Relaxed crystal structures

CsFeH3 (P63/mmc), relaxed in r2SCAN:
{"group": "P6_3/mmc", "cell": {"a": 6.357, "c": 4.614}, "sites": [["Cs", "2c", "1/3", "2/3", 0.25], ["Fe", "2a", 0, 0, 0], ["H", "6h", 0.8826, 0.7652, 0.25]]}

CsFe2As2 (I4/mmm), relaxed in r2SCAN:
{"group": "I4/mmm", "cell": {"a": 3.986, "c": 15.307}, "sites": [["Cs", "2a", 0, 0, 0], ["Fe", "4d", 0, 0.5, 0.25], ["As", "4e", 0, 0, 0.341]]}

MnFeH2 (P4/mmm), relaxed in r2SCAN:
{"group": "P4/mmm", "cell": {"a": 2.813, "c": 3.669}, "sites": [["Mn", "1a", 0, 0, 0], ["Fe", "1d", 0.5, 0.5, 0.5], ["H", "1c", 0.5, 0.5, 0], ["H", "1b", 0, 0, 0.5]]}

CsFe4As4 (Cmmm), relaxed in r2SCAN:
{"group": "Cmmm", "cell": {"a": 5.515, "b": 16.408, "c": 5.234}, "sites": [["Cs", "2a", 0, 0, 0], ["Fe", "8m", 0.25, 0.25, 0.2341], ["As", "4i", 0, 0.3435, 0], ["As", "4j", 0, 0.1644, 0.5]]}

CsFe2Sb2 (Cmcm), relaxed in r2SCAN:
{"group": "Cmcm", "cell": {"a": 5.761, "b": 16.772, "c": 5.988}, "sites": [["Cs", "4c", 0, 0.2493, 0.25], ["Fe", "8e", 0.272, 0, 0], ["Sb", "4c", 0, 0.6014, 0.25], ["Sb", "4c", 0, 0.9087, 0.25]]}

Cs2FeAs2 (Ibam), relaxed in r2SCAN:
{"group": "Ibam", "cell": {"a": 7.799, "b": 14.503, "c": 6.276}, "sites": [["Cs", "8j", 0.1592, 0.3489, 0], ["Fe", "4a", 0, 0, 0.25], ["As", "8j", 0.1571, 0.0871, 0]]}

Cs2Fe3As4 (Ibam), relaxed in r2SCAN:
{"group": "Ibam", "cell": {"a": 5.754, "b": 11.6, "c": 14.431}, "sites": [["Cs", "8j", 0.2428, 0.1244, 0], ["Fe", "4b", 0.5, 0, 0.25], ["Fe", "8g", 0, 0.2536, 0.25], ["As", "16k", 0.249, 0.1237, 0.3316]]}

Cs3Fe8As8 (P4/mmm), relaxed in r2SCAN:
{"group": "P4/mmm", "cell": {"a": 5.502, "c": 15.894}, "sites": [["Cs", "1a", 0, 0, 0], ["Cs", "2e", 0, 0.5, 0.5], ["Fe", "8r", 0.2429, 0.2429, 0.2544], ["As", "4i", 0, 0.5, 0.1644], ["As", "2g", 0, 0, 0.3484], ["As", "2h", 0.5, 0.5, 0.3414]]}

CsFeH3 (Pm-3m), relaxed in r2SCAN:
{"group": "Pm-3m", "cell": {"a": 4.114}, "sites": [["Cs", "1b", 0.5, 0.5, 0.5], ["Fe", "1a", 0, 0, 0], ["H", "3d", 0.5, 0, 0]]}
